Relaxed crystal structures

LiGaBr4 (P21/c), relaxed in r2SCAN+rVV10:
{"group": "P2_1/c", "cell": {"a": 7.38, "b": 6.736, "c": 13.485, "beta": 92.86}, "sites": [["Li", "4e", 0.1479, 0.0098, 0.3729], ["Ga", "4e", 0.2984, 0.1769, 0.5998], ["Br", "4e", 0.063, 0.1751, 0.1869], ["Br", "4e", 0.1893, 0.6476, 0.0669], ["Br", "4e", 0.3121, 0.1727, 0.9451], ["Br", "4e", 0.4316, 0.6863, 0.8052]]}

LiGaI4 (P21/c), relaxed in r2SCAN+rVV10:
{"group": "P2_1/c", "cell": {"a": 8.031, "b": 7.327, "c": 14.659, "beta": 92.68}, "sites": [["Li", "4e", 0.1464, 0.007, 0.3777], ["Ga", "4e", 0.2974, 0.1743, 0.5986], ["I", "4e", 0.0623, 0.1727, 0.1866], ["I", "4e", 0.1892, 0.6537, 0.0674], ["I", "4e", 0.3129, 0.1704, 0.9436], ["I", "4e", 0.4313, 0.6859, 0.8053]]}

LiInI4 (P21/c), relaxed in r2SCAN+rVV10:
{"group": "P2_1/c", "cell": {"a": 8.254, "b": 7.372, "c": 14.923, "beta": 92.67}, "sites": [["Li", "4e", 0.1409, 0.0132, 0.376], ["In", "4e", 0.3055, 0.1729, 0.6003], ["I", "4e", 0.0556, 0.1708, 0.1898], ["I", "4e", 0.1797, 0.6675, 0.0612], ["I", "4e", 0.3192, 0.169, 0.9359], ["I", "4e", 0.4134, 0.68, 0.7985]]}

LiTlBr4 (P21/c), relaxed in r2SCAN+rVV10:
{"group": "P2_1/c", "cell": {"a": 7.722, "b": 6.647, "c": 13.803, "beta": 92.86}, "sites": [["Li", "4e", 0.1303, 0.0138, 0.373], ["Tl", "4e", 0.3223, 0.1771, 0.6051], ["Br", "4e", 0.0553, 0.1735, 0.1915], ["Br", "4e", 0.175, 0.671, 0.057], ["Br", "4e", 0.3243, 0.1746, 0.9318], ["Br", "4e", 0.3955, 0.6848, 0.7905]]}

NaTlBr4 (P21/c), relaxed in r2SCAN+rVV10:
{"group": "P2_1/c", "cell": {"a": 7.924, "b": 6.836, "c": 14.37, "beta": 92.78}, "sites": [["Na", "4e", 0.133, 0.003, 0.3702], ["Tl", "4e", 0.3226, 0.2026, 0.6007], ["Br", "4e", 0.0598, 0.1431, 0.1793], ["Br", "4e", 0.1955, 0.6497, 0.0641], ["Br", "4e", 0.3293, 0.1578, 0.9342], ["Br", "4e", 0.4142, 0.7063, 0.7895]]}

NaTlBr4 (P212121), relaxed in r2SCAN+rVV10:
{"group": "P2_12_12_1", "cell": {"a": 10.72, "b": 10.401, "c": 6.785}, "sites": [["Na", "4a", 0.105, 0.2133, 0.6939], ["Tl", "4a", 0.0381, 0.4891, 0.228], ["Br", "4a", 0.0447, 0.4939, 0.6109], ["Br", "4a", 0.161, 0.2918, 0.0993], ["Br", "4a", 0.32, 0.0081, 0.9384], ["Br", "4a", 0.3668, 0.3013, 0.571]]}

KTlBr4 (Pnna), relaxed in r2SCAN+rVV10:
{"group": "Pnna", "cell": {"a": 7.928, "b": 10.195, "c": 10.382}, "sites": [["K", "4d", 0.678, 0.25, 0.25], ["Tl", "4c", 0.25, 0, 0.176], ["Br", "8e", 0.3577, 0.1969, 0.0411], ["Br", "8e", 0.9912, 0.0461, 0.3232]]}

KTlBr4 (I41/a), relaxed in r2SCAN+rVV10:
{"group": "I4_1/a", "origin": 2, "cell": {"a": 7.214, "c": 16.027}, "sites": [["K", "4b", 0, 0.25, 0.625], ["Tl", "4a", 0, 0.25, 0.125], ["Br", "16f", 0.1708, 0.998, 0.2125]]}

RbTlBr4 (I41/a), relaxed in r2SCAN+rVV10:
{"group": "I4_1/a", "origin": 2, "cell": {"a": 7.385, "c": 16.335}, "sites": [["Rb", "4b", 0, 0.25, 0.625], ["Tl", "4a", 0, 0.25, 0.125], ["Br", "16f", 0.1655, 0.0069, 0.2127]]}

NaInI4 (P212121), relaxed in r2SCAN+rVV10:
{"group": "P2_12_12_1", "cell": {"a": 11.846, "b": 11.321, "c": 7.211}, "sites": [["Na", "4a", 0.0898, 0.228, 0.6808], ["In", "4a", 0.0418, 0.4965, 0.2071], ["I", "4a", 0.0387, 0.5013, 0.5877], ["I", "4a", 0.1563, 0.3005, 0.0918], ["I", "4a", 0.3314, 0.0021, 0.9497], ["I", "4a", 0.3589, 0.3014, 0.5708]]}

LiTlBr4 (I-4), relaxed in r2SCAN+rVV10:
{"group": "I-4", "cell": {"a": 5.723, "c": 11.484}, "sites": [["Li", "2c", 0, 0.5, 0.25], ["Tl", "2a", 0, 0, 0], ["Br", "8g", 0.2711, 0.2544, 0.1303]]}

KTlBr4 (Pnma), relaxed in r2SCAN+rVV10:
{"group": "Pnma", "cell": {"a": 10.692, "b": 7.912, "c": 10.492}, "sites": [["K", "4c", 0.2212, 0.25, 0.2408], ["Tl", "4c", 0.0328, 0.25, 0.682], ["Br", "4c", 0.8251, 0.25, 0.5555], ["Br", "4c", 0.2394, 0.25, 0.5554], ["Br", "8d", 0.031, 0.9793, 0.8222]]}

KTlBr4 (P212121), relaxed in r2SCAN+rVV10:
{"group": "P2_12_12_1", "cell": {"a": 12.206, "b": 9.403, "c": 6.903}, "sites": [["K", "4a", 0.1748, 0.3026, 0.6919], ["Tl", "4a", -0.0077, 0.4998, 0.2408], ["Br", "4a", 0.0178, 0.6084, 0.5835], ["Br", "4a", 0.1826, 0.3754, 0.1778], ["Br", "4a", 0.3184, 0.026, 0.9656], ["Br", "4a", 0.4295, 0.2594, 0.5404]]}
